Relaxed structures: Rb2Au2Se3S

In Rb2Au2Se3S, every Rb atom was replaced by Na, K, Cs or Tl. Each began in the structure of Rb2Au2Se3S, and the atoms and the lattice relaxed within its symmetry.

Rb2Au2Se3S (Amm2), relaxed in HSE06:
{"group": "Amm2", "cell": {"a": 3.67, "b": 11.33, "c": 11.516}, "sites": [["Au", "2a", 0, 0, 0.0019], ["Au", "2a", 0, 0, 0.5036], ["Rb", "4d", 0, 0.2386, 0.2482], ["S", "2b", 0.5, 0, 0.1346], ["Se", "2b", 0.5, 0, 0.8582], ["Se", "4e", 0.5, 0.1466, 0.5026]]}

Na2Au2Se3S (Amm2), unstable to distortion according to a learned potential, relaxed in PBEsol:
{"group": "Amm2", "cell": {"a": 3.577, "b": 10.193, "c": 10.134}, "sites": [["Au", "2a", 0, 0, 0.0047], ["Au", "2a", 0, 0, 0.5028], ["Na", "4d", 0, 0.2353, 0.2474], ["S", "2b", 0.5, 0, 0.1599], ["Se", "2b", 0.5, 0, 0.8366], ["Se", "4e", 0.5, 0.1679, 0.5006]]}

Na2Au2Se3S (Amm2), unstable to distortion according to a learned potential, relaxed in HSE06:
{"group": "Amm2", "cell": {"a": 3.573, "b": 10.469, "c": 10.39}, "sites": [["Au", "2a", 0, 0, 0.0049], ["Au", "2a", 0, 0, 0.5022], ["Na", "4d", 0, 0.2325, 0.247], ["S", "2b", 0.5, 0, 0.1567], ["Se", "2b", 0.5, 0, 0.8417], ["Se", "4e", 0.5, 0.1633, 0.5003]]}

K2Au2Se3S (Amm2), relaxed in PBEsol:
{"group": "Amm2", "cell": {"a": 3.643, "b": 10.679, "c": 10.833}, "sites": [["Au", "2a", 0, 0, 0.0008], ["Au", "2a", 0, 0, 0.5051], ["K", "4d", 0, 0.2373, 0.249], ["S", "2b", 0.5, 0, 0.1425], ["Se", "2b", 0.5, 0, 0.8467], ["Se", "4e", 0.5, 0.1567, 0.5035]]}

K2Au2Se3S (Amm2), relaxed in HSE06:
{"group": "Amm2", "cell": {"a": 3.643, "b": 11.017, "c": 11.119}, "sites": [["Au", "2a", 0, 0, 0.0027], ["Au", "2a", 0, 0, 0.5032], ["K", "4d", 0, 0.238, 0.248], ["S", "2b", 0.5, 0, 0.1414], ["Se", "2b", 0.5, 0, 0.8528], ["Se", "4e", 0.5, 0.1519, 0.502]]}

Cs2Au2Se3S (Amm2), relaxed in PBEsol:
{"group": "Amm2", "cell": {"a": 3.7, "b": 11.315, "c": 11.707}, "sites": [["Au", "2a", 0, 0, 0.5069], ["Au", "2a", 0, 0, 0.9979], ["Cs", "4d", 0, 0.237, 0.2498], ["S", "2b", 0.5, 0, 0.1263], ["Se", "2b", 0.5, 0, 0.8578], ["Se", "4e", 0.5, 0.1453, 0.5057]]}

Cs2Au2Se3S (Amm2), relaxed in HSE06:
{"group": "Amm2", "cell": {"a": 3.709, "b": 11.738, "c": 12.0}, "sites": [["Au", "2a", 0, 0, 0.001], ["Au", "2a", 0, 0, 0.5042], ["Cs", "4d", 0, 0.2388, 0.2484], ["S", "2b", 0.5, 0, 0.127], ["Se", "2b", 0.5, 0, 0.8645], ["Se", "4e", 0.5, 0.14, 0.5033]]}

Tl2Au2Se3S (Amm2), relaxed in PBEsol:
{"group": "Amm2", "cell": {"a": 3.605, "b": 10.598, "c": 10.691}, "sites": [["Au", "2a", 0, 0, 0.003], ["Au", "2a", 0, 0, 0.5028], ["S", "2b", 0.5, 0, 0.1485], ["Se", "2b", 0.5, 0, 0.8447], ["Se", "4e", 0.5, 0.1598, 0.5017], ["Tl", "4d", 0, 0.2406, 0.2487]]}

Tl2Au2Se3S (Amm2), relaxed in HSE06:
{"group": "Amm2", "cell": {"a": 3.615, "b": 11.055, "c": 11.13}, "sites": [["Au", "2a", 0, 0, 0.003], ["Au", "2a", 0, 0, 0.5024], ["S", "2b", 0.5, 0, 0.1424], ["Se", "2b", 0.5, 0, 0.8522], ["Se", "4e", 0.5, 0.1525, 0.5015], ["Tl", "4d", 0, 0.2398, 0.2485]]}

K2Au2Se3S (Amm2), held on the lattice of Rb2Au2Se3S, relaxed in r2SCAN:
{"group": "Amm2", "cell": {"a": 3.675, "b": 11.173, "c": 11.383}, "sites": [["Au", "2a", 0, 0, 0.0034], ["Au", "2a", 0, 0, 0.5028], ["K", "4d", 0, 0.2372, 0.2473], ["S", "2b", 0.5, 0, 0.1398], ["Se", "2b", 0.5, 0, 0.856], ["Se", "4e", 0.5, 0.1507, 0.5017]]}

K2Au2Se3S (Amm2), held on the lattice of Rb2Au2Se3S, relaxed in PBEsol:
{"group": "Amm2", "cell": {"a": 3.668, "b": 10.964, "c": 11.229}, "sites": [["Au", "2a", 0, 0, 0.0022], ["Au", "2a", 0, 0, 0.504], ["K", "4d", 0, 0.2368, 0.248], ["S", "2b", 0.5, 0, 0.1384], ["Se", "2b", 0.5, 0, 0.8541], ["Se", "4e", 0.5, 0.1522, 0.5027]]}

K2Au2Se3S (Amm2), held on the lattice of Rb2Au2Se3S, relaxed in HSE06:
{"group": "Amm2", "cell": {"a": 3.67, "b": 11.333, "c": 11.516}, "sites": [["Au", "2a", 0, 0, 0.0038], ["Au", "2a", 0, 0, 0.5025], ["K", "4d", 0, 0.2363, 0.247], ["S", "2b", 0.5, 0, 0.1374], ["Se", "2b", 0.5, 0, 0.8596], ["Se", "4e", 0.5, 0.1473, 0.5014]]}
